Relaxed structures: amorphous SiO2/HfO2 with an oxide layer of 75% P and 25% Tl

Each slab has the added oxide between SiO2 below and HfO2 above. Learned potentials melted, quenched and relaxed it. DFT then relaxed only its middle, for up to 12 steps.

A slab (Hf24O112P6Si24Tl2), relaxed in r2SCAN:
168
Lattice="10.5 0 0 0 10.5 0 0 0 30" pbc="T T F"
O 2.104 0.169 5.332
O 1.002 2.716 5.269
O 2.278 7.878 5.291
O 9.487 4.816 5.386
O 1.642 5.239 5.398
O 3.65 2.209 5.534
O 10.461 9.365 5.593
Si 0.465 4.179 5.811
Si 2.14 1.703 5.884
Si 1.547 9.244 5.873
O 7.857 9.764 5.94
O 6.905 5.936 6.034
O 4.192 6.049 5.976
Si 2.596 6.413 5.996
O 9.032 7.354 5.977
O 5.622 3.816 6.133
Si 8.516 5.862 6.247
O 6.033 1.217 6.306
Si 9.152 8.893 6.405
Si 4.952 2.414 6.482
Si 5.515 5.344 6.649
Si 6.982 0.121 7.008
O 0.287 3.91 7.401
O 2.01 1.713 7.52
O 1.738 9.137 7.476
O 2.138 6.531 7.551
O 8.753 5.523 7.811
O 6.092 9.52 7.838
O 8.085 0.843 7.991
O 4.447 2.524 8.032
O 9.304 9.105 8.04
O 5.449 5.414 8.285
O 3.814 0.083 8.4
Si 2.284 7.912 8.373
Si 9.769 4.477 8.501
Si 3.244 1.565 8.562
O 3.886 8.082 8.622
Si 4.805 9.402 8.809
Si 8.913 10.355 9.012
O 8.814 3.409 9.235
O 0.016 5.411 9.54
Si 5.711 5.84 9.838
O 10.136 0.39 9.902
O 6.592 7.258 9.854
O 1.888 7.456 9.875
O 2.883 1.851 10.07
O 5.319 9.436 10.344
O 7.79 9.97 10.276
O 6.755 4.739 10.488
Si 8.081 3.784 10.647
O 4.242 6.071 10.598
Si 6.694 8.653 10.658
Si 2.675 6.473 10.986
O 7.576 2.313 11.122
Si 0.083 5.385 11.143
O 1.713 5.164 11.291
Si 0.084 0.297 11.524
O 9.312 4.399 11.562
Si 7.695 0.855 11.745
Si 2.817 1.762 11.73
O 10.297 6.813 11.828
O 1.202 1.359 11.885
O 0.554 9.305 11.855
O 3.701 0.424 12.191
O 7.148 8.452 12.163
O 9.156 0.568 12.303
O 2.388 7.402 12.313
O 3.331 3.036 12.437
O 6.381 0.565 12.548
Si 0.824 7.868 12.528
Si 4.911 0.151 13.215
O 5.084 9.029 13.412
O 5.952 6.66 13.484
P 6.342 8.071 13.526
Tl 3.946 4.687 14.035
O 0.387 7.795 14.077
O 4.7 0.83 14.633
O 7.31 8.593 14.573
O 0.505 10.018 15.018
O 1.627 1.682 15.469
P 0.495 8.501 15.479
O 6.542 2.01 15.807
P 5.043 1.702 15.946
O 4.219 2.948 15.918
P 0.577 0.801 16.034
O 9.668 1.415 15.988
O 1.876 8.114 15.996
O 9.786 8.188 16.302
Tl 1.888 3.857 16.549
Hf 7.363 8.534 16.643
O 5.419 8.59 16.565
O 7.532 6.461 16.781
O 4.769 0.775 17.135
Hf 8.077 1.898 17.201
O 8.123 4.02 17.173
Hf 3.571 8.148 17.286
O 7.508 10.407 17.278
O 0.863 0.155 17.391
P 7.953 5.395 17.769
O 4.243 6.509 17.917
O 9.221 5.829 18.552
O 2.012 8.169 18.723
Hf 5.86 0.023 18.806
O 9.317 1.64 18.801
O 6.795 1.858 18.826
O 1.39 2.541 18.819
O 6.884 5.387 18.942
O 7.02 8.511 18.886
O 4.409 8.965 19.007
O 1.295 5.088 19.174
O 9.957 8.925 19.208
Hf 0.297 0.344 19.395
Hf 0.452 7.01 19.384
Hf 5.49 7.087 19.446
P 1.753 3.714 19.737
O 3.32 3.736 19.878
O 4.429 0.886 20.02
Hf 8.054 1.875 20.482
O 8.88 3.641 20.638
Hf 8.237 5.458 20.637
Hf 2.884 8.659 20.574
Hf 8.367 8.886 20.563
O 9.441 7.027 20.805
O 4.22 7.207 20.848
O 1.65 10.376 20.825
O 6.82 10.423 20.774
O 9.335 0.217 20.857
Hf 4.338 2.454 21.016
O 6.874 7.033 21.035
O 1.471 7.292 21.034
O 6.197 3.233 21.068
O 1.189 3.475 21.112
O 2.732 1.809 22.686
O 7.979 1.805 22.674
O 2.736 5.306 22.692
O 7.982 5.311 22.676
O 2.733 8.802 22.686
O 7.981 8.803 22.68
O 0.208 1.807 22.875
O 5.453 1.797 22.874
O 0.209 5.304 22.88
O 5.458 5.3 22.883
O 0.207 8.805 22.874
O 5.456 8.798 22.88
Hf 6.57 0.05 23.163
Hf 1.324 0.054 23.165
Hf 6.569 3.549 23.158
Hf 1.326 3.555 23.174
Hf 1.327 7.055 23.171
Hf 6.575 7.05 23.168
Hf 3.988 1.796 24.271
Hf 9.236 1.804 24.259
Hf 3.991 5.297 24.276
Hf 9.236 5.304 24.263
Hf 3.988 8.796 24.271
Hf 9.239 8.804 24.262
O 2.697 0.053 24.637
O 7.944 0.06 24.632
O 2.697 3.549 24.649
O 7.944 3.556 24.625
O 2.696 7.056 24.648
O 7.946 7.055 24.642
O 5.139 0.046 24.696
O 10.386 0.054 24.688
O 5.14 3.544 24.693
O 10.384 3.553 24.695
O 5.14 7.046 24.698
O 10.386 7.056 24.689

A slab (Hf24O112P6Si24Tl2), relaxed in r2SCAN:
168
Lattice="10.5 0 0 0 10.5 0 0 0 30" pbc="T T F"
O 3.56 4.599 5.156
O 1.228 3.155 5.359
O 6.222 5.467 5.41
O 5.62 2.829 5.483
O 1.014 5.761 5.509
O 0.452 0.403 5.754
Si 5.069 4.354 5.803
Si 2.032 4.522 5.808
O 8.871 6.285 5.824
O 6.392 0.08 5.867
O 6.923 8.059 5.932
O 0.21 8.219 6.014
Si 7.275 6.494 6.165
Si 0.953 1.858 6.32
Si 10.4 6.647 6.311
Si 6.131 1.59 6.435
Si 7.186 9.444 6.746
Si 10.399 9.663 6.687
O 2.431 1.623 6.93
O 8.786 9.761 6.857
O 7.603 1.926 6.994
O 10.278 2.245 7.374
O 4.848 4.446 7.41
O 2.263 4.556 7.42
O 5.017 1.381 7.588
O 8.531 4.134 7.75
O 7.056 6.276 7.757
Si 8.781 2.547 7.881
O 0.083 6.417 7.921
Si 3.51 1.493 8.122
O 0.661 9.747 8.132
O 6.623 9.384 8.281
Si 3.548 4.322 8.379
Si 7.683 5.137 8.688
O 3.064 0.186 8.931
O 3.448 2.837 9.026
O 8.622 2.085 9.407
Si 1.559 10.269 9.379
Si 10.322 6.053 9.469
O 6.573 4.424 9.6
O 3.627 5.372 9.579
O 8.757 5.751 9.701
Si 6.567 9.368 9.901
O 0.649 4.755 10.015
O 0.824 1.055 10.054
O 7.044 0.304 10.523
O 0.067 7.26 10.515
O 7.448 8.109 10.465
O 5.064 9.059 10.459
O 1.802 9.178 10.534
Si 8.011 1.582 10.816
Si 6.551 4.291 11.225
Si 3.801 5.281 11.19
O 7.268 2.857 11.534
Si 0.369 1.348 11.593
O 4.991 4.279 11.639
Si 0.937 4.444 11.604
O 4.042 6.809 11.624
O 9.265 1.084 11.723
O 7.133 5.686 11.847
Si 4.638 8.289 11.828
O 2.496 4.697 11.904
Si 7.385 7.299 11.892
O 0.608 2.907 11.957
Si 10.355 7.128 12.134
Si 1.87 9.327 12.155
O 1.234 0.298 12.511
O 0.109 5.549 12.479
O 8.837 7.525 12.583
O 6.072 8.018 12.64
O 3.456 9.151 12.558
O 0.943 8.145 12.787
O 7.22 3.597 14.796
Tl 4.846 5.94 15.108
Tl 5.848 9.601 15.205
O 3.684 8.307 15.539
O 1.834 2.969 15.843
O 2.014 10.16 16.041
P 7.411 3.213 16.182
O 6.721 7.374 16.157
O 8.744 2.35 16.429
P 2.684 8.83 16.535
O 6.42 2.007 16.635
P 1.815 4.155 16.842
O 0.514 4.945 16.808
O 3.02 5.091 16.782
O 1.547 7.844 16.825
O 4.149 1.207 16.902
Hf 2.067 1.349 17.123
O 9.038 7.471 17.176
O 7.347 4.257 17.281
P 7.529 7.708 17.381
O 0.087 1.258 17.512
P 5.17 2.08 17.576
O 4.786 3.502 17.733
P 9.319 1.97 17.849
O 7.291 9.197 17.761
O 3.381 9.236 17.863
Hf 0.308 6.713 17.955
O 2.03 3.358 18.187
O 8.476 1.053 18.741
O 9.396 3.222 18.709
O 7.104 6.861 18.651
O 4.492 6.704 18.763
Hf 3.711 4.914 18.915
O 5.566 1.449 18.964
O 2.377 1.008 19.102
O 1.913 5.894 19.114
Hf 7.708 4.808 19.238
O 9.407 5.802 19.254
O 0.368 7.947 19.574
Hf 7.237 10.107 19.644
Hf 3.783 10.071 19.67
O 5.697 4.685 19.866
O 5.559 9.039 20.059
Hf 5.565 6.957 20.375
O 3.661 3.424 20.476
O 8.453 9.005 20.508
O 7.603 3.374 20.675
Hf 1.993 7.14 20.703
Hf 9.261 7.227 20.733
O 2.754 8.944 20.701
Hf 2.027 2.214 20.759
Hf 9.38 2.252 20.817
Hf 5.598 2.667 20.848
O 0.444 3.39 20.828
O 7.444 6.201 21.104
O 0.326 0.889 21.209
O 3.992 0.995 21.203
O 7.178 0.965 21.173
O 3.827 6.199 21.193
O 0.367 6.213 21.398
O 2.11 2.108 22.874
O 5.613 2.111 22.871
O 9.104 2.114 22.875
O 2.126 7.357 22.867
O 5.619 7.36 22.867
O 9.112 7.362 22.874
O 2.118 4.83 23.067
O 5.618 4.832 23.07
O 9.118 4.836 23.077
O 2.115 10.082 23.063
O 5.619 10.085 23.062
O 9.117 10.084 23.066
Hf 0.366 0.698 23.357
Hf 3.866 0.699 23.352
Hf 7.366 0.703 23.354
Hf 0.371 5.945 23.357
Hf 3.87 5.948 23.354
Hf 7.367 5.951 23.359
Hf 2.116 3.361 24.459
Hf 5.615 3.362 24.459
Hf 9.114 3.363 24.464
Hf 2.12 8.61 24.452
Hf 5.619 8.613 24.452
Hf 9.118 8.614 24.457
O 0.36 2.066 24.83
O 3.865 2.068 24.826
O 7.359 2.07 24.832
O 0.375 7.316 24.824
O 3.874 7.319 24.825
O 7.364 7.321 24.831
O 0.37 4.508 24.889
O 3.864 4.511 24.885
O 7.365 4.513 24.889
O 0.368 9.757 24.883
O 3.868 9.761 24.877
O 7.37 9.763 24.88

A slab (Hf24O112P6Si24Tl2), relaxed in r2SCAN:
168
Lattice="10.5 0 0 0 10.5 0 0 0 30" pbc="T T F"
O 8.038 7.598 5.324
O 9.515 9.741 5.347
O 1.297 8.131 5.41
O 1.614 5.299 5.527
O 1.598 0.231 5.574
O 8.597 4.931 5.71
O 2.584 2.646 5.824
O 6.602 9.758 5.803
Si 0.568 9.525 5.907
Si 8.099 9.102 5.954
O 4.185 0.449 6.285
O 0.085 3.268 6.322
Si 1.607 3.85 6.332
Si 8.619 6.443 6.288
Si 1.216 6.733 6.25
Si 2.69 1.112 6.407
O 10.165 6.702 6.69
Si 9.147 3.828 6.785
Si 5.559 10.349 6.943
O 7.977 2.748 6.951
O 0.426 9.484 7.534
O 2.138 6.81 7.585
O 8.351 9.051 7.566
O 6.371 1.012 7.69
O 7.773 6.522 7.661
O 2.039 4.202 7.85
O 2.243 1.185 7.976
Si 7.746 1.691 8.147
O 9.152 0.88 8.151
O 5.19 9.317 8.175
O 9.245 4.48 8.294
Si 9.56 9.828 8.321
Si 2.451 5.575 8.598
Si 8.066 5.465 8.841
O 4.051 5.562 8.844
O 6.657 4.666 8.921
Si 2.39 0.736 9.534
Si 4.65 9.433 9.65
O 3.08 9.779 9.588
O 7.413 1.994 9.732
Si 5.237 4.858 9.687
O 9.403 9.338 9.84
O 1.685 5.691 9.992
O 4.696 3.412 10.056
O 0.933 0.594 10.242
O 5.558 0.074 10.274
O 8.57 6.01 10.281
O 4.872 8.044 10.373
O 3.173 1.632 10.629
Si 6.645 1.086 10.859
O 5.367 5.656 11.095
Si 4.274 2.572 11.358
Si 8.862 9.503 11.355
Si 1.643 6.162 11.533
O 7.764 0.165 11.583
Si 4.659 7.017 11.57
Si 9.112 6.616 11.697
O 0.227 6.949 11.669
Si 0.802 0.462 11.855
O 5.689 1.926 11.88
O 3.058 6.929 11.887
O 8.379 8.061 11.868
O 10.142 9.926 12.251
O 0.368 1.93 12.404
O 1.548 4.91 12.523
O 2.151 10.306 12.483
O 3.601 3.344 12.598
O 5.632 7.523 12.798
O 8.801 5.729 12.999
O 4.444 9.61 13.168
Si 2.486 4.067 13.542
O 6.862 3.941 13.588
P 3.061 10.254 13.786
P 0.094 2.343 13.916
O 9.495 3.393 13.86
Si 8.266 4.506 13.95
P 5.383 8.562 13.923
O 3.42 1.1 14.244
O 1.396 3.082 14.278
O 6.646 9.208 14.452
O 3.108 4.928 14.718
O 2.467 9.174 14.706
O 10.309 1.191 14.761
Tl 10.401 8.901 14.903
Tl 5.892 2.245 14.956
O 4.605 7.863 14.981
O 8.327 4.972 15.552
O 7.329 7.158 16.261
Hf 3.438 8.397 16.644
O 2.626 0.107 16.701
O 2.792 2.808 16.699
Hf 2.942 5.292 16.703
P 8.176 5.962 16.743
Hf 7.106 9.102 16.661
O 1.776 6.979 16.765
O 5.198 9.686 16.882
O 9.572 6.52 17.02
O 4.283 6.553 16.998
O 8.902 9.933 17.154
P 2.683 1.461 17.364
O 7.52 5.28 17.951
O 1.4 1.428 18.343
O 6.53 1.171 18.507
O 3.81 1.399 18.469
Hf 0.441 6.593 18.546
Hf 10.195 0.001 18.583
O 10.215 4.522 18.623
O 2.131 5.156 18.568
O 0.796 8.76 18.608
O 6.758 8.758 18.606
O 3.611 8.65 18.68
O 9.457 2.03 18.907
Hf 5.144 10.249 18.959
O 4.904 5.32 19.521
P 9.921 3.389 19.56
O 9.301 7.202 19.692
Hf 6.81 5.051 19.929
O 8.833 10.269 19.986
Hf 7.519 1.597 20.095
Hf 2.228 8.861 20.121
Hf 2.48 1.579 20.211
Hf 7.873 8.423 20.229
O 8.631 3.68 20.342
Hf 3.138 5.146 20.263
O 1.611 6.882 20.418
O 0.629 3.104 20.502
O 3.608 10.409 20.476
O 6.256 3.217 20.625
O 3.327 3.276 20.554
O 1.001 10.479 20.559
O 6.566 6.893 20.698
O 6.327 10.365 20.673
O 2.204 1.606 22.273
O 7.454 1.606 22.277
O 2.201 5.106 22.275
O 7.454 5.106 22.279
O 2.204 8.606 22.272
O 7.456 8.605 22.278
O 4.926 1.606 22.47
O 10.175 1.606 22.466
O 4.924 5.104 22.469
O 10.174 5.107 22.47
O 4.928 8.605 22.469
O 10.175 8.607 22.469
Hf 0.79 3.357 22.756
Hf 6.041 3.356 22.762
Hf 0.789 6.857 22.756
Hf 6.041 6.854 22.76
Hf 0.791 10.356 22.754
Hf 6.042 10.355 22.759
Hf 3.454 1.604 23.859
Hf 8.707 1.605 23.86
Hf 3.453 5.104 23.86
Hf 8.704 5.105 23.863
Hf 3.454 8.605 23.856
Hf 8.705 8.606 23.862
O 2.159 3.358 24.231
O 7.41 3.358 24.237
O 2.158 6.86 24.23
O 7.408 6.857 24.236
O 2.159 10.359 24.229
O 7.41 10.358 24.235
O 4.601 3.355 24.286
O 9.852 3.354 24.283
O 4.599 6.854 24.282
O 9.851 6.856 24.284
O 4.601 10.354 24.282
O 9.852 10.356 24.282

A slab (Hf24O112P6Si24Tl2), relaxed in r2SCAN:
168
Lattice="10.5 0 0 0 10.5 0 0 0 30" pbc="T T F"
O 3.55 8.438 5.098
O 6.117 7.909 5.16
O 8.722 7.001 5.331
O 0.806 8.001 5.293
O 2.307 5.9 5.54
Si 2.321 7.546 5.72
O 5.354 0.035 5.757
O 6.654 5.325 5.801
Si 4.986 8.916 5.785
Si 7.18 6.887 5.891
O 6.625 2.439 6.162
Si 10.06 7.42 6.197
O 7.717 10.283 6.626
Si 6.469 0.862 6.682
O 0.992 3.598 6.733
Si 6.401 3.985 6.743
Si 1.484 5.181 6.788
O 0.138 6.085 6.958
O 9.618 8.591 7.249
O 4.889 4.062 7.313
O 2.421 7.739 7.335
O 7.299 7.582 7.376
O 4.834 8.659 7.391
Si 8.091 9.01 7.613
O 7.447 4.266 7.942
O 2.571 5.163 8.014
Si 1.266 2.675 8.068
O 0.709 1.144 8.181
Si 3.432 8.661 8.185
O 2.777 10.134 8.178
O 6.251 1.048 8.307
O 2.889 2.609 8.259
Si 3.678 4.028 8.379
O 7.604 9.413 9.113
Si 1.649 0.251 9.18
O 0.614 3.408 9.381
O 3.865 7.66 9.45
Si 7.247 0.463 9.463
Si 7.261 4.834 9.485
O 8.756 1.054 9.64
O 6.172 6.062 9.588
O 4.074 4.765 9.783
O 8.674 5.45 9.922
Si 4.617 6.301 10.043
O 0.47 9.976 10.004
O 2.535 0.99 10.288
O 6.833 3.558 10.46
Si 9.859 0.465 10.675
O 6.493 0.853 10.824
Si 0.57 3.214 11
O 4.532 2.499 11.156
Si 9.578 5.774 11.245
O 0.254 6.798 11.186
Si 6.119 2.377 11.313
O 0.014 1.735 11.385
Si 3.065 1.938 11.483
O 2.087 3.229 11.582
O 10.142 4.291 11.72
O 4.505 6.554 11.652
O 9.127 10.126 11.884
O 8.478 6.146 12.43
O 6.537 8.02 12.476
O 4.045 9.011 12.573
Si 4.954 7.689 12.717
O 3.061 1.029 12.791
O 6.545 2.35 12.881
Tl 1.732 6.297 13.054
Si 7.767 7.301 13.244
P 9.053 9.978 13.423
Si 3.719 10.275 13.579
O 8.847 8.476 13.666
O 7.826 0.263 13.898
O 5.192 0.299 14.043
Si 6.482 1.218 14.038
O 10.298 10.404 14.132
O 4.825 7.04 14.213
O 7.238 6.683 14.639
O 1.251 3.723 14.697
O 2.681 9.822 14.68
Tl 9.484 4.645 15.319
O 6.633 2.006 15.427
O 3.723 3.617 15.369
P 5.901 7.144 15.418
P 2.263 3.212 15.678
Hf 1.118 10.445 15.77
O 2.109 1.703 15.95
O 6.001 8.5 15.955
O 5.645 5.965 16.327
O 1.195 8.911 16.845
O 9.953 0.827 16.9
P 6.719 2.25 16.961
O 8.26 2.71 17.077
O 2.155 3.922 17.086
Hf 4.152 4.802 17.102
O 3.057 6.438 17.123
O 10.242 6.28 17.152
O 5.852 3.391 17.331
O 6.581 0.962 17.72
P 9.475 1.938 17.801
O 10.498 3.006 18.028
O 7.89 6.976 18.135
Hf 1.689 7.419 18.107
P 9.37 6.621 18.357
O 3.875 4.441 19.043
O 10.172 7.784 19.019
O 8.848 1.483 19.142
Hf 1.73 3.624 19.112
O 2.736 8.58 19.247
O 2.619 1.935 19.343
O 9.3 5.413 19.316
O 8.119 9.214 19.629
O 1.731 5.653 19.661
Hf 6.911 0.399 19.76
Hf 6.83 7.653 19.81
O 5.618 9.346 20.055
O 5.585 1.738 20.329
O 5.053 6.826 20.31
O 0.412 3.374 20.713
Hf 3.536 5.563 20.773
Hf 3.774 1.879 20.928
Hf 3.792 8.804 20.851
Hf 9.645 8.742 21.011
O 0.039 0.045 21.069
Hf 9.614 1.808 21.15
Hf 9.94 5.155 21.188
O 2.978 3.708 21.446
O 7.887 7.274 21.39
O 3.074 0.092 21.464
O 7.928 0.541 21.477
O 8.483 3.678 21.521
O 0.022 7.059 21.474
O 2.786 7.227 21.571
O 4.011 1.936 23.135
O 9.261 1.933 23.134
O 4.012 5.425 23.134
O 9.261 5.43 23.133
O 4.015 8.926 23.129
O 9.267 8.928 23.133
O 1.482 1.929 23.324
O 6.732 1.93 23.328
O 1.483 5.427 23.325
O 6.733 5.428 23.33
O 1.487 8.929 23.332
O 6.738 8.927 23.322
Hf 2.599 0.18 23.614
Hf 7.85 0.18 23.61
Hf 2.602 3.679 23.616
Hf 7.851 3.679 23.616
Hf 2.602 7.177 23.611
Hf 7.853 7.178 23.615
Hf 0.013 1.929 24.718
Hf 5.264 1.928 24.72
Hf 0.015 5.428 24.719
Hf 5.264 5.426 24.721
Hf 0.014 8.927 24.721
Hf 5.267 8.926 24.713
O 1.158 0.18 25.143
O 3.967 0.181 25.085
O 6.408 0.175 25.135
O 9.215 0.182 25.086
O 1.162 3.676 25.142
O 3.968 3.686 25.094
O 6.412 3.675 25.145
O 9.219 3.686 25.091
O 1.163 7.176 25.141
O 3.971 7.179 25.084
O 6.413 7.18 25.142
O 9.221 7.18 25.091

A slab (Hf24O112P6Si24Tl2), relaxed in r2SCAN:
168
Lattice="10.5 0 0 0 10.5 0 0 0 30" pbc="T T F"
O 10.174 3.996 5.193
O 0.719 6.55 5.26
O 10.313 9.225 5.353
O 7.575 3.194 5.494
O 9.475 1.37 5.584
O 2.319 4.42 5.571
O 6.128 1.006 5.67
O 4.923 3.544 5.845
Si 0.816 5 5.825
Si 9.132 2.937 5.901
Si 0.765 8.012 5.964
O 2.261 8.677 6.024
O 4.152 6.164 6.113
Si 10.264 0.127 6.237
Si 6.217 2.586 6.172
O 5.412 8.695 6.247
Si 3.755 4.588 6.344
O 3.888 0.28 6.424
O 1.303 0.606 6.453
Si 5.433 10.312 6.565
Si 2.505 10.096 6.826
Si 4.936 7.294 6.99
O 0.504 5.069 7.423
O 6.242 6.45 7.437
O 9.269 3.171 7.505
O 0.287 7.834 7.508
O 9.679 10.195 7.7
O 6.409 2.52 7.797
O 3.454 4.271 7.908
O 8.171 8.088 7.858
O 6.099 10.469 8.048
Si 9.75 4.507 8.29
O 4.032 7.667 8.294
Si 9.619 8.668 8.258
O 8.523 5.543 8.416
Si 7.463 6.754 8.43
O 2.544 9.824 8.418
Si 6.594 1.3 8.858
Si 3.36 8.737 9.293
Si 2.915 4.002 9.39
O 8.107 1.193 9.454
O 1.717 2.898 9.595
O 10.024 4.222 9.83
O 9.921 8.514 9.825
O 7.031 6.952 9.984
O 5.675 1.453 10.168
O 2.385 5.329 10.191
O 4.488 9.406 10.236
O 4.156 3.489 10.262
O 2.344 7.996 10.28
Si 0.479 3.212 10.628
Si 8.706 1.177 10.981
O 10.143 1.908 11.027
O 5.642 5.244 11.356
Si 9.876 8.929 11.381
Si 6.483 6.59 11.459
O 8.889 10.167 11.495
Si 4.645 4.042 11.693
Si 5.981 1.484 11.76
Si 2.083 5.233 11.805
Si 4.792 9.201 11.823
O 7.558 1.795 11.935
Si 2.081 8.182 11.865
O 0.972 4.041 11.95
O 5.727 7.898 12.001
O 0.839 9.203 12.001
O 9.317 7.674 12.222
O 5.467 0.068 12.36
O 1.711 6.685 12.398
O 5.244 2.753 12.463
O 3.417 4.665 12.547
O 7.559 6.16 12.618
O 3.381 8.849 12.558
P 8.506 7.116 13.421
O 9.597 1.22 14.014
O 7.757 8.185 14.162
O 9.361 6.42 14.456
Tl 3.309 2.201 14.806
O 7.305 0.512 14.879
P 8.912 0.644 15.185
Tl 10.444 3.611 15.155
O 4.862 0.161 15.326
O 9.359 9.76 15.662
P 6.198 0.066 15.927
Hf 8.661 7.919 16.18
O 3.813 4.424 16.272
O 8.925 1.577 16.401
O 7.184 6.386 16.436
O 1.425 1.692 16.516
O 6.655 9.173 16.491
O 8.28 4.129 16.774
O 10.48 7.495 16.814
O 6.374 0.919 17.239
P 7.359 5.203 17.346
O 2.044 9.798 17.26
O 6.063 4.2 17.415
P 1.519 0.703 17.616
P 4.472 4.599 17.582
Hf 7.858 2.397 17.925
O 4.697 6.025 18.101
Hf 1.059 8.257 18.231
O 0.141 0.396 18.309
O 8.37 8.286 18.27
O 4.527 8.98 18.618
Hf 6.647 9.421 18.605
O 2.571 1.234 18.709
O 9.529 3.01 18.743
O 3.874 3.732 18.705
O 7.74 5.606 18.759
O 2.508 7.148 19.041
O 8.065 0.39 19.29
O 6.799 2.747 19.612
O 0.059 7.154 19.672
Hf 4.58 7.194 19.739
O 6.508 7.805 19.948
O 1.434 9.547 20.021
Hf 3.583 10.249 19.976
O 5.648 0.053 20.072
Hf 2.622 2.944 20.124
Hf 8.518 7.136 20.083
Hf 10.232 0.141 20.295
O 1.264 4.558 20.274
Hf 9.968 3.552 20.494
O 0.915 1.972 20.584
Hf 1.704 6.453 20.727
Hf 6.974 1.285 20.788
O 3.657 5.694 20.915
O 3.832 1.673 20.992
O 9.151 5.348 21.028
O 9.162 8.952 20.981
O 9.019 1.763 21.11
O 3.77 8.598 21.06
O 2.44 0.057 22.657
O 7.692 0.057 22.658
O 2.442 3.567 22.655
O 7.693 3.57 22.66
O 2.433 7.053 22.658
O 7.683 7.053 22.66
O 10.216 0.054 22.847
O 4.962 0.058 22.854
O 4.967 3.562 22.853
O 10.216 3.559 22.85
O 4.959 7.061 22.859
O 10.21 7.056 22.855
Hf 3.852 1.812 23.142
Hf 9.103 1.806 23.14
Hf 3.846 5.31 23.145
Hf 9.093 5.306 23.146
Hf 3.846 8.809 23.146
Hf 9.098 8.805 23.143
Hf 1.183 0.054 24.238
Hf 6.433 0.059 24.24
Hf 1.184 3.558 24.238
Hf 6.435 3.562 24.243
Hf 1.179 7.054 24.242
Hf 6.43 7.059 24.246
O 2.474 1.81 24.607
O 7.726 1.811 24.607
O 2.47 5.308 24.616
O 7.72 5.31 24.621
O 2.471 8.807 24.613
O 7.723 8.807 24.611
O 0.035 1.804 24.665
O 5.286 1.81 24.668
O 0.028 5.306 24.672
O 5.279 5.31 24.674
O 0.031 8.807 24.67
O 5.281 8.813 24.675
